Relaxed point defects in SiC (P63mc)

Each is one defect in a periodic cell, named by the atoms that it adds and removes. Nearby atoms may have rearranged, and its site needn't be the most stable one. Unless it was free, the lattice is the bulk crystal's, which may come from another functional.

P in place of one Si atom (C72PSi71, atomic moments summing to 0.1 μB), relaxed in HSE06:
144
Lattice="9.237 0 0 4.6185 7.9995 0 0 0 20.1367" pbc="T T T"
Si 4.616 2.658 -0.001
Si 3.076 5.325 -0.001
Si 6.156 5.325 -0.002
C 0.002 0 1.89
C 3.08 0.001 1.891
C 6.16 0.001 1.891
C 1.542 2.668 1.891
C 4.62 2.666 1.896
C 7.698 2.668 1.89
C 3.08 5.334 1.895
C 6.16 5.334 1.895
C 9.239 5.334 1.891
Si 3.083 1.781 2.517
Si 6.164 1.781 2.517
Si 9.242 1.782 2.506
Si 4.623 4.449 2.518
Si 7.704 4.449 2.516
Si 10.78 4.449 2.517
Si 6.163 7.116 2.516
Si 9.242 7.115 2.515
Si 12.32 7.116 2.517
C 3.085 1.789 4.414
C 6.17 1.789 4.414
C 9.246 1.79 4.399
C 4.628 4.457 4.408
C 7.708 4.455 4.413
C 10.783 4.455 4.414
C 6.166 7.125 4.413
C 9.246 7.123 4.405
C 12.326 7.126 4.414
Si 1.543 0.909 5.031
Si 4.63 0.903 5.042
Si 7.717 0.91 5.032
Si 3.092 3.573 5.045
Si 6.168 3.573 5.045
Si 9.248 3.563 5.03
Si 4.63 6.236 5.045
Si 7.711 6.24 5.04
Si 10.786 6.24 5.041
C 4.633 0.911 6.933
C 3.094 3.58 6.935
C 6.171 3.581 6.936
C 4.634 6.245 6.936
C 7.716 6.248 6.932
C 10.788 6.248 6.932
C 1.503 0.946 6.956
C 7.765 0.947 6.957
C 9.252 3.519 6.954
Si 3.098 1.813 7.583
Si 6.161 1.811 7.581
P 9.252 1.801 7.572
Si 4.629 4.464 7.576
Si 7.694 4.465 7.58
Si 10.804 4.464 7.582
Si 6.163 7.119 7.581
Si 9.25 7.133 7.577
Si 12.335 7.119 7.58
C 6.164 1.793 9.449
C 9.245 1.794 9.382
C 7.707 4.463 9.449
C 6.169 7.125 9.45
C 12.322 7.126 9.448
C 3.091 1.793 9.452
C 4.626 4.46 9.451
C 10.784 4.463 9.451
C 9.246 7.128 9.452
Si 3.087 0.01 10.084
Si 6.165 0.012 10.083
Si 1.559 2.685 10.071
Si 4.627 2.681 10.085
Si 7.687 2.685 10.073
Si 3.089 5.345 10.084
Si 6.159 5.342 10.087
Si 9.243 5.348 10.084
Si 4.623 7.993 10.075
C 10.772 2.663 11.949
C 0.003 0.006 11.952
C 6.16 -0.001 11.964
C 4.62 2.665 11.965
C 7.707 2.663 11.951
C 3.08 5.332 11.964
C 6.162 5.333 11.964
C 9.239 5.333 11.964
C 7.699 7.999 11.964
Si 1.539 0.884 12.583
Si 4.617 0.882 12.588
Si 7.698 0.885 12.58
Si 3.076 3.549 12.583
Si 6.16 3.551 12.58
Si 9.236 3.551 12.583
Si 4.619 6.218 12.58
Si 7.697 6.217 12.588
Si 10.774 6.217 12.588
C 1.535 0.874 14.471
C 4.614 0.874 14.475
C 7.693 0.873 14.47
C 3.072 3.539 14.472
C 6.155 3.538 14.47
C 9.233 3.54 14.472
C 4.614 6.208 14.47
C 7.694 6.207 14.476
C 10.772 6.207 14.475
Si 3.072 1.76 15.098
Si 6.151 1.759 15.099
Si 9.229 1.76 15.095
Si 4.611 4.425 15.095
Si 7.691 4.426 15.097
Si 10.769 4.427 15.098
Si 6.15 7.093 15.097
Si 9.231 7.093 15.1
Si 12.309 7.093 15.099
C 3.068 1.756 16.997
C 6.148 1.756 16.997
C 9.226 1.756 16.994
C 4.608 4.422 16.996
C 7.687 4.422 16.996
C 10.766 4.422 16.997
C 6.147 7.089 16.996
C 9.226 7.089 16.999
C 12.306 7.089 16.997
Si 1.531 0.87 17.615
Si 4.611 0.87 17.617
Si 7.691 0.871 17.615
Si 3.071 3.536 17.617
Si 6.151 3.537 17.616
Si 9.229 3.536 17.615
Si 4.611 6.203 17.616
Si 7.689 6.203 17.616
Si 10.769 6.203 17.617
C 1.533 0.877 19.51
C 4.613 0.877 19.511
C 7.692 0.877 19.51
C 3.074 3.544 19.512
C 6.152 3.544 19.511
C 9.231 3.543 19.51
C 4.613 6.209 19.511
C 7.692 6.21 19.511
C 10.771 6.21 19.511
Si 1.537 2.658 20.133
Si 7.694 2.659 20.132
Si 9.234 5.325 20.133
Si 4.615 7.991 20.132
Si 7.694 7.992 20.133
Si 10.774 7.992 20.134

Se in place of one Si atom (C72SeSi71, charge +2), relaxed in r2SCAN:
144
Lattice="9.237 0 0 4.6185 7.9995 0 0 0 20.1367" pbc="T T T"
C 6.16 0 1.884
C 1.568 2.684 1.869
C 4.615 2.671 1.883
C 7.662 2.693 1.869
C 3.082 5.327 1.884
C 6.152 5.328 1.883
C 9.238 5.337 1.883
C 4.624 7.954 1.871
C 7.7 7.998 1.884
Si 3.119 1.755 2.533
Si 6.121 1.758 2.533
Se 9.235 1.778 2.52
Si 4.619 4.444 2.527
Si 7.705 4.496 2.535
Si 10.775 4.491 2.533
Si 6.206 7.09 2.536
Si 9.243 7.116 2.521
Si 12.28 7.089 2.534
C 3.086 1.785 4.403
C 6.163 1.785 4.403
C 9.243 1.783 4.448
C 4.626 4.45 4.403
C 7.703 4.453 4.404
C 10.786 4.451 4.402
C 6.166 7.114 4.404
C 9.245 7.118 4.403
C 12.325 7.114 4.403
Si 1.591 0.873 5.066
Si 4.628 0.893 5.056
Si 7.665 0.873 5.066
Si 3.094 3.567 5.054
Si 6.163 3.567 5.054
Si 9.247 3.613 5.065
Si 4.629 6.223 5.054
Si 7.714 6.235 5.057
Si 10.783 6.233 5.056
C 1.549 0.902 6.931
C 4.631 0.901 6.933
C 7.713 0.902 6.931
C 3.092 3.567 6.931
C 6.171 3.567 6.931
C 9.25 3.563 6.93
C 4.632 6.233 6.931
C 7.711 6.234 6.933
C 10.791 6.233 6.932
Si 3.092 1.79 7.572
Si 6.165 1.79 7.572
Si 9.247 1.787 7.576
Si 4.629 4.453 7.57
Si 7.703 4.454 7.572
Si 10.791 4.454 7.572
Si 6.167 7.115 7.573
Si 9.248 7.12 7.572
Si 12.328 7.115 7.572
C 3.086 1.784 9.446
C 6.167 1.784 9.445
C 9.245 1.785 9.446
C 4.626 4.451 9.445
C 7.706 4.451 9.445
C 10.784 4.45 9.445
C 6.166 7.118 9.446
C 9.245 7.118 9.446
C 12.324 7.119 9.445
Si 0.005 0.004 10.081
Si 3.085 0.004 10.08
Si 6.163 0.004 10.08
Si 1.545 2.671 10.081
Si 4.623 2.671 10.079
Si 7.701 2.671 10.08
Si 3.084 5.337 10.079
Si 6.163 5.337 10.079
Si 9.242 5.338 10.079
C 0 0.001 11.962
C 3.079 0 11.961
C 6.158 0 11.961
C 1.54 2.667 11.962
C 4.618 2.667 11.96
C 7.698 2.667 11.962
C 3.079 5.333 11.96
C 6.158 5.333 11.96
C 9.237 5.333 11.96
Si 1.537 0.886 12.586
Si 4.616 0.886 12.585
Si 7.694 0.886 12.585
Si 3.076 3.553 12.585
Si 6.154 3.553 12.584
Si 9.234 3.553 12.585
Si 4.616 6.219 12.585
Si 7.695 6.219 12.585
Si 10.773 6.219 12.585
C 1.533 0.882 14.475
C 4.612 0.882 14.474
C 7.69 0.882 14.474
C 3.072 3.549 14.475
C 6.151 3.549 14.474
C 9.23 3.549 14.474
C 4.612 6.215 14.474
C 7.69 6.215 14.473
C 10.77 6.216 14.474
Si 3.07 1.768 15.094
Si 6.148 1.769 15.093
Si 9.227 1.768 15.092
Si 4.609 4.435 15.094
Si 7.687 4.436 15.093
Si 10.767 4.436 15.094
Si 6.148 7.101 15.094
Si 9.227 7.101 15.094
Si 12.306 7.101 15.094
C 3.067 1.765 16.997
C 6.145 1.766 16.997
C 9.225 1.765 16.995
C 4.605 4.431 17.001
C 7.684 4.432 16.996
C 10.765 4.432 16.997
C 6.145 7.097 16.997
C 9.225 7.098 16.996
C 12.304 7.097 16.997
Si 1.532 0.878 17.593
Si 4.609 0.878 17.604
Si 7.686 0.878 17.592
Si 3.069 3.545 17.601
Si 6.148 3.546 17.599
Si 9.227 3.548 17.591
Si 4.609 6.211 17.6
Si 7.689 6.213 17.603
Si 10.766 6.213 17.604
C 1.534 0.88 19.504
C 4.611 0.881 19.507
C 7.69 0.881 19.504
C 3.072 3.548 19.514
C 6.148 3.549 19.512
C 9.229 3.55 19.502
C 4.611 6.212 19.513
C 7.69 6.214 19.506
C 10.769 6.214 19.507
Si 4.613 2.656 20.121
Si 7.693 2.664 20.069
Si 10.77 2.661 20.071
Si 6.158 5.331 20.119
Si 9.233 5.335 20.117
Si 12.306 5.33 20.121
Si 4.615 7.993 20.071
Si 7.699 7.991 20.118
Si 10.768 7.992 20.118

Se in place of one Si atom (C72SeSi71), loosely relaxed in r2SCAN:
144
Lattice="9.237 0 0 4.6185 7.9995 0 0 0 20.1367" pbc="T T T"
Si 7.691 2.658 0.001
Si 10.766 2.658 0
Si 6.149 5.325 0
Si 9.229 5.326 -0.001
Si 7.689 7.993 -0.002
Si 13.847 7.993 0
C 4.605 2.665 1.871
C 7.692 2.661 1.887
C 10.763 2.658 1.888
C 6.152 5.328 1.887
C 9.23 5.328 1.887
C 12.307 5.321 1.874
C 7.691 7.995 1.886
C 10.768 7.994 1.88
C 13.848 7.993 1.886
Si 3.075 1.779 2.506
Si 6.144 1.782 2.496
Si 9.228 1.77 2.52
Si 4.612 4.442 2.508
Si 7.693 4.441 2.511
Si 10.773 4.439 2.509
Si 6.154 7.108 2.51
Si 9.234 7.109 2.514
Si 12.311 7.098 2.498
C 3.079 1.784 4.39
C 6.136 1.793 4.363
C 9.221 1.763 4.434
C 4.616 4.448 4.398
C 7.697 4.444 4.402
C 10.776 4.44 4.396
C 6.161 7.109 4.399
C 9.238 7.113 4.405
C 12.313 7.088 4.366
Si 1.557 0.89 5.006
Si 4.622 0.897 5.035
Si 7.629 0.856 5.003
Si 3.083 3.559 5.027
Si 6.156 3.553 5.02
Si 9.241 3.559 5.009
Si 4.614 6.23 5.019
Si 7.703 6.224 5.027
Si 10.78 6.223 5.034
C 7.39 0.731 6.789
C 1.689 0.857 6.903
C 4.586 0.893 6.925
C 3.094 3.567 6.928
C 6.158 3.553 6.92
C 9.265 3.655 6.917
C 4.615 6.243 6.92
C 7.699 6.215 6.925
C 10.76 6.187 6.927
Si 6.112 1.761 7.528
Si 4.626 4.458 7.545
Si 9.239 7.114 7.543
Si 12.272 7.092 7.526
Si 3.115 1.801 7.569
Se 9.288 1.78 7.58
Si 7.675 4.452 7.561
Si 10.807 4.455 7.571
Si 6.166 7.088 7.557
C 6.173 1.789 9.432
C 4.631 4.458 9.44
C 7.707 4.455 9.446
C 6.168 7.124 9.444
C 9.246 7.12 9.437
C 12.33 7.13 9.429
C 3.1 1.795 9.456
C 10.797 4.461 9.457
C 9.287 1.821 9.59
Si 3.094 0.011 10.071
Si 6.166 0.01 10.062
Si 1.593 2.702 10.115
Si 4.637 2.678 10.076
Si 7.684 2.688 10.092
Si 6.163 5.341 10.075
Si 9.249 5.345 10.072
Si 3.094 5.351 10.073
Si 4.628 7.986 10.092
C 0.006 0.005 11.97
C 3.085 0.005 11.959
C 6.162 0.004 11.954
C 1.561 2.679 11.99
C 4.628 2.675 11.964
C 7.702 2.671 11.971
C 3.088 5.341 11.962
C 6.163 5.338 11.962
C 9.242 5.337 11.96
Si 1.547 0.893 12.594
Si 4.622 0.891 12.585
Si 7.695 0.888 12.59
Si 3.094 3.564 12.603
Si 6.158 3.559 12.596
Si 9.243 3.559 12.594
Si 4.621 6.221 12.595
Si 7.7 6.224 12.587
Si 10.779 6.225 12.585
C 1.537 0.884 14.477
C 4.615 0.886 14.472
C 7.694 0.885 14.474
C 3.081 3.555 14.484
C 6.155 3.554 14.478
C 9.233 3.552 14.477
C 4.617 6.219 14.477
C 7.694 6.218 14.472
C 10.773 6.219 14.472
Si 3.073 1.771 15.107
Si 6.151 1.771 15.106
Si 9.231 1.771 15.108
Si 4.615 4.44 15.113
Si 7.692 4.439 15.109
Si 10.77 4.439 15.107
Si 6.153 7.104 15.109
Si 9.23 7.104 15.104
Si 12.309 7.104 15.106
C 3.067 1.765 16.996
C 6.144 1.765 16.997
C 9.224 1.765 16.999
C 4.607 4.432 17.002
C 7.685 4.433 16.999
C 10.763 4.433 16.997
C 6.146 7.098 16.999
C 9.224 7.099 16.995
C 12.302 7.098 16.997
Si 1.53 0.879 17.622
Si 4.608 0.878 17.622
Si 7.686 0.878 17.623
Si 3.067 3.545 17.621
Si 6.148 3.545 17.624
Si 9.227 3.546 17.624
Si 4.608 6.213 17.624
Si 7.688 6.212 17.624
Si 10.765 6.212 17.622
C 1.528 0.878 19.508
C 4.607 0.879 19.506
C 7.687 0.879 19.508
C 3.065 3.544 19.502
C 6.148 3.545 19.509
C 9.226 3.546 19.509
C 4.607 6.212 19.508
C 7.686 6.212 19.51
C 10.765 6.212 19.506
Si 4.606 2.661 20.128
Si 12.307 5.322 20.13
Si 10.767 7.992 20.133

Se in place of one Si atom (C72SeSi71, charge +1, atomic moments summing to 0.5 μB), loosely relaxed in r2SCAN:
144
Lattice="9.237 0 0 4.6185 7.9995 0 0 0 20.1367" pbc="T T T"
C 0 0 1.891
C 3.08 0 1.887
C 6.157 -0.001 1.885
C 4.616 2.669 1.88
C 7.699 2.664 1.892
C 10.772 2.663 1.891
C 3.078 5.329 1.882
C 6.159 5.332 1.888
C 9.238 5.333 1.888
Si 3.084 1.782 2.5
Si 6.154 1.782 2.496
Si 9.238 1.776 2.514
Si 4.621 4.446 2.504
Si 7.701 4.446 2.503
Si 10.78 4.445 2.502
Si 6.162 7.111 2.503
Si 9.24 7.113 2.507
Si 12.317 7.106 2.498
C 3.085 1.784 4.393
C 6.146 1.786 4.383
C 9.231 1.769 4.437
C 4.621 4.448 4.4
C 7.699 4.445 4.401
C 10.78 4.443 4.398
C 6.162 7.109 4.4
C 9.24 7.113 4.404
C 12.315 7.099 4.386
Si 1.565 0.886 4.997
Si 4.621 0.893 5.027
Si 7.659 0.872 4.995
Si 3.087 3.56 5.024
Si 6.159 3.557 5.023
Si 9.243 3.567 4.997
Si 4.62 6.227 5.022
Si 7.705 6.224 5.022
Si 10.779 6.222 5.025
C 7.493 0.789 6.857
C 1.676 0.851 6.906
C 4.608 0.889 6.924
C 3.091 3.563 6.928
C 6.16 3.555 6.927
C 9.258 3.648 6.919
C 4.619 6.238 6.926
C 7.705 6.218 6.924
C 10.769 6.207 6.924
Si 3.127 1.798 7.571
Si 6.11 1.78 7.555
Se 9.274 1.785 7.564
Si 4.624 4.455 7.555
Si 7.669 4.461 7.57
Si 10.815 4.466 7.574
Si 6.17 7.079 7.566
Si 9.241 7.113 7.555
Si 12.29 7.077 7.554
C 6.162 1.785 9.441
C 4.626 4.452 9.443
C 7.702 4.451 9.446
C 6.166 7.117 9.444
C 9.242 7.116 9.44
C 12.322 7.119 9.439
C 3.093 1.787 9.45
C 9.263 1.801 9.536
C 10.788 4.455 9.451
Si 3.089 0.005 10.081
Si 6.158 0.004 10.078
Si 1.587 2.697 10.106
Si 4.627 2.676 10.086
Si 7.669 2.69 10.095
Si 3.089 5.34 10.084
Si 6.158 5.336 10.085
Si 9.243 5.342 10.081
Si 4.623 7.967 10.096
C 0.004 0.005 11.965
C 3.083 0.003 11.961
C 6.16 0.002 11.959
C 1.549 2.672 11.973
C 4.624 2.671 11.964
C 7.702 2.668 11.964
C 3.084 5.337 11.963
C 6.162 5.336 11.963
C 9.241 5.336 11.96
Si 1.546 0.889 12.597
Si 4.62 0.89 12.595
Si 7.693 0.887 12.596
Si 3.087 3.56 12.603
Si 6.157 3.557 12.599
Si 9.24 3.56 12.597
Si 4.62 6.22 12.599
Si 7.699 6.223 12.595
Si 10.777 6.223 12.595
C 1.539 0.888 14.475
C 4.619 0.888 14.475
C 7.698 0.888 14.475
C 3.081 3.556 14.479
C 6.159 3.555 14.476
C 9.237 3.555 14.475
C 4.619 6.222 14.476
C 7.698 6.221 14.475
C 10.776 6.221 14.475
Si 3.077 1.775 15.11
Si 6.155 1.775 15.11
Si 9.234 1.775 15.11
Si 4.617 4.442 15.112
Si 7.695 4.442 15.111
Si 10.774 4.442 15.109
Si 6.156 7.108 15.111
Si 9.234 7.108 15.109
Si 12.313 7.107 15.11
C 3.074 1.772 16.998
C 6.154 1.773 16.999
C 9.232 1.773 17
C 4.614 4.44 17
C 7.694 4.44 16.999
C 10.771 4.439 16.998
C 6.154 7.106 17
C 9.233 7.106 16.998
C 12.311 7.106 16.999
Si 1.537 0.885 17.623
Si 4.615 0.885 17.621
Si 7.695 0.885 17.623
Si 3.075 3.552 17.621
Si 6.156 3.552 17.622
Si 9.234 3.552 17.623
Si 4.616 6.219 17.623
Si 7.695 6.219 17.622
Si 10.773 6.218 17.622
C 1.537 0.886 19.511
C 4.617 0.887 19.508
C 7.696 0.886 19.511
C 3.075 3.552 19.507
C 6.157 3.553 19.51
C 9.235 3.552 19.511
C 4.617 6.219 19.511
C 7.696 6.219 19.51
C 10.775 6.219 19.509
Si 0 -0.001 20.133
Si 3.08 0 20.131
Si 1.539 2.665 20.133
Si 4.617 2.667 20.128
Si 7.699 2.665 20.133
Si 3.079 5.331 20.129
Si 6.159 5.332 20.131
Si 9.238 5.332 20.131
Si 10.776 7.998 20.13

Se in place of one Si atom (C72SeSi71, charge -2), relaxed in r2SCAN:
144
Lattice="9.237 0 0 4.6185 7.9995 0 0 0 20.1367" pbc="T T T"
Si 1.533 2.657 0.009
Si 7.699 2.659 0.009
Si 3.076 5.324 -0.001
Si 6.156 5.325 0.002
Si 9.234 5.324 0.009
Si 4.618 7.993 0.009
Si 7.695 7.99 0.009
Si 10.772 7.99 0.007
C 1.538 2.66 1.882
C 4.62 2.666 1.865
C 7.699 2.661 1.881
C 3.082 5.328 1.871
C 6.158 5.328 1.871
C 9.238 5.327 1.886
C 4.62 7.995 1.88
C 7.7 7.994 1.885
C 10.776 7.995 1.884
Si 3.089 1.783 2.508
Si 6.157 1.784 2.51
Si 9.237 1.773 2.525
Si 4.624 4.444 2.514
Si 7.694 4.441 2.515
Si 10.788 4.441 2.516
Si 6.157 7.102 2.513
Si 9.242 7.107 2.527
Si 12.324 7.104 2.516
C 3.097 1.787 4.37
C 6.151 1.787 4.372
C 9.242 1.779 4.41
C 4.625 4.446 4.391
C 7.696 4.448 4.38
C 10.795 4.444 4.377
C 6.167 7.105 4.383
C 9.244 7.108 4.409
C 12.319 7.104 4.382
Si 1.577 0.893 5.007
Si 4.625 0.896 5.038
Si 7.679 0.889 5.001
Si 3.085 3.559 5.022
Si 6.17 3.559 5.02
Si 4.626 6.23 5.021
Si 9.252 3.589 5.057
Si 7.706 6.218 5.052
Si 10.786 6.215 5.052
C 1.773 0.796 6.821
C 7.488 0.795 6.821
C 9.254 3.771 6.833
C 4.629 0.905 6.929
C 3.1 3.573 6.918
C 6.167 3.567 6.918
C 4.628 6.236 6.91
C 7.693 6.22 6.946
C 10.799 6.22 6.944
Si 3.109 1.796 7.532
Si 6.143 1.793 7.534
Si 7.734 4.437 7.529
Si 10.761 4.443 7.525
Si 4.63 4.462 7.535
Si 9.246 7.108 7.535
Si 6.173 7.11 7.555
Si 12.319 7.11 7.554
Se 9.233 1.352 7.751
C 3.08 1.791 9.443
C 6.169 1.788 9.445
C 7.699 4.448 9.444
C 4.625 4.459 9.441
C 10.786 4.453 9.445
C 9.243 7.117 9.44
C 6.175 7.119 9.462
C 12.315 7.119 9.458
C 9.243 1.82 9.75
Si 3.086 0.005 10.065
Si 6.158 0.002 10.064
Si 4.621 2.674 10.061
Si 7.686 2.697 10.112
Si 10.794 2.699 10.111
Si 6.167 5.341 10.064
Si 9.241 5.332 10.056
Si 12.313 5.341 10.065
Si 4.623 7.993 10.085
C 3.08 0.002 11.966
C 6.157 0.002 11.965
C 1.561 2.674 12.003
C 4.619 2.671 11.965
C 7.676 2.675 12.004
C 3.083 5.329 11.969
C 6.156 5.33 11.968
C 9.237 5.332 11.961
C 4.618 7.974 12.001
Si 1.536 0.883 12.591
Si 4.617 0.889 12.582
Si 7.696 0.882 12.592
Si 3.087 3.557 12.604
Si 6.145 3.556 12.605
Si 9.234 3.55 12.589
Si 4.615 6.208 12.602
Si 7.694 6.218 12.579
Si 10.776 6.218 12.579
C 1.535 0.88 14.486
C 4.613 0.882 14.478
C 7.692 0.879 14.487
C 9.232 3.549 14.484
C 3.08 3.55 14.492
C 6.146 3.55 14.493
C 4.614 6.206 14.493
C 7.692 6.214 14.476
C 10.771 6.214 14.476
Si 3.071 1.768 15.11
Si 6.15 1.768 15.11
Si 9.229 1.767 15.111
Si 4.61 4.433 15.123
Si 7.688 4.434 15.109
Si 10.77 4.434 15.109
Si 6.149 7.098 15.111
Si 9.229 7.1 15.104
Si 12.309 7.098 15.11
C 3.069 1.762 17.002
C 6.147 1.762 17.002
C 9.226 1.763 17.004
C 4.608 4.43 17.011
C 7.687 4.431 17.001
C 10.765 4.431 17.001
C 6.148 7.096 17.003
C 9.226 7.096 16.998
C 12.304 7.096 17.002
Si 1.533 0.876 17.631
Si 4.611 0.876 17.629
Si 7.687 0.875 17.631
Si 3.07 3.543 17.629
Si 6.15 3.542 17.629
Si 9.229 3.544 17.629
Si 4.609 6.209 17.63
Si 7.69 6.209 17.629
Si 10.768 6.21 17.63
C 1.536 0.877 19.51
C 4.613 0.877 19.508
C 7.691 0.877 19.51
C 3.071 3.543 19.505
C 6.155 3.543 19.504
C 9.232 3.545 19.508
C 4.612 6.213 19.506
C 7.694 6.211 19.508
C 10.77 6.211 19.509
Si 4.615 2.66 20.132

Se in place of one Si atom (C72SeSi71, charge -1, atomic moments summing to 0.6 μB), loosely relaxed in r2SCAN:
144
Lattice="9.237 0 0 4.6185 7.9995 0 0 0 20.1367" pbc="T T T"
Si 9.231 5.325 0
Si 7.692 7.993 0.001
Si 10.767 7.992 0.001
C 1.742 2.773 1.827
C 7.5 2.758 1.829
C 4.608 7.798 1.833
C 3.077 0.002 1.896
C 4.621 2.667 1.885
C 6.164 5.339 1.875
C 9.239 5.321 1.896
C 12.317 5.337 1.882
C 10.773 7.997 1.893
Se 9.222 1.772 2.014
Si 3.117 1.785 2.534
Si 6.126 1.778 2.534
Si 4.622 4.446 2.51
Si 7.685 4.466 2.532
Si 10.803 4.468 2.533
Si 6.174 7.093 2.533
Si 9.24 7.11 2.524
Si 12.302 7.088 2.534
C 3.09 1.78 4.416
C 6.166 1.779 4.416
C 4.628 4.452 4.404
C 7.709 4.451 4.414
C 10.784 4.453 4.416
C 6.17 7.12 4.414
C 9.245 7.116 4.414
C 12.321 7.12 4.415
C 9.248 1.786 4.598
Si 4.63 0.898 5.046
Si 3.088 3.562 5.034
Si 6.173 3.561 5.034
Si 4.63 6.236 5.034
Si 7.709 6.231 5.046
Si 10.789 6.231 5.046
Si 1.535 0.911 5.053
Si 7.728 0.91 5.052
Si 9.251 3.544 5.053
C 4.634 0.9 6.941
C 3.093 3.568 6.935
C 6.174 3.568 6.935
C 4.634 6.236 6.935
C 7.713 6.234 6.939
C 10.791 6.236 6.94
C 1.575 0.89 6.958
C 7.695 0.891 6.958
C 9.252 3.593 6.958
Si 9.25 1.788 7.526
Si 3.093 1.784 7.562
Si 6.168 1.784 7.561
Si 4.63 4.454 7.552
Si 7.712 4.457 7.562
Si 10.786 4.458 7.562
Si 6.174 7.122 7.561
Si 9.249 7.12 7.558
Si 12.325 7.122 7.561
C 9.245 1.785 9.436
C 4.627 4.451 9.445
C 9.246 7.117 9.448
C 3.091 1.787 9.452
C 6.164 1.787 9.452
C 7.702 4.452 9.451
C 10.789 4.452 9.451
C 6.165 7.113 9.451
C 12.326 7.114 9.451
Si 0.006 0.008 10.066
Si 3.083 0.004 10.068
Si 6.165 0.004 10.069
Si 1.542 2.669 10.064
Si 4.624 2.672 10.072
Si 7.705 2.668 10.065
Si 3.086 5.337 10.072
Si 6.162 5.336 10.072
Si 9.242 5.335 10.068
C 0.001 0.001 11.956
C 3.08 -0.001 11.957
C 6.158 -0.001 11.958
C 1.54 2.666 11.955
C 4.619 2.667 11.959
C 7.699 2.666 11.955
C 3.08 5.332 11.96
C 6.159 5.332 11.96
C 9.237 5.333 11.957
Si 1.536 0.887 12.58
Si 4.615 0.886 12.582
Si 7.696 0.886 12.579
Si 3.075 3.552 12.58
Si 6.156 3.551 12.58
Si 9.235 3.551 12.58
Si 4.616 6.22 12.58
Si 7.695 6.219 12.582
Si 10.774 6.218 12.581
C 1.532 0.882 14.466
C 4.611 0.881 14.467
C 7.69 0.882 14.465
C 3.07 3.547 14.463
C 6.152 3.547 14.462
C 9.23 3.547 14.466
C 4.611 6.216 14.462
C 7.691 6.215 14.467
C 10.768 6.215 14.467
Si 3.069 1.767 15.098
Si 6.147 1.768 15.097
Si 9.226 1.767 15.101
Si 4.609 4.434 15.087
Si 7.687 4.434 15.098
Si 10.766 4.435 15.098
Si 6.148 7.101 15.098
Si 9.227 7.101 15.103
Si 12.305 7.101 15.097
C 3.067 1.765 16.986
C 6.141 1.765 16.985
C 9.223 1.764 16.993
C 4.604 4.431 16.963
C 7.682 4.433 16.986
C 10.764 4.432 16.986
C 6.145 7.095 16.986
C 9.223 7.097 16.994
C 12.3 7.095 16.985
Si 1.535 0.876 17.616
Si 4.607 0.879 17.624
Si 7.68 0.875 17.613
Si 3.076 3.549 17.606
Si 6.139 3.549 17.603
Si 9.227 3.55 17.617
Si 4.606 6.203 17.603
Si 7.687 6.211 17.623
Si 10.766 6.21 17.624
C 1.543 0.873 19.495
C 4.609 0.881 19.51
C 7.675 0.873 19.492
C 3.081 3.553 19.476
C 6.138 3.552 19.473
C 9.228 3.56 19.495
C 4.608 6.204 19.473
C 7.689 6.213 19.509
C 10.768 6.212 19.509
Si 1.54 2.662 20.108
Si 4.612 2.668 20.129
Si 7.684 2.663 20.1
Si 3.079 5.324 20.128
Si 6.15 5.327 20.125
Si 4.612 7.988 20.099
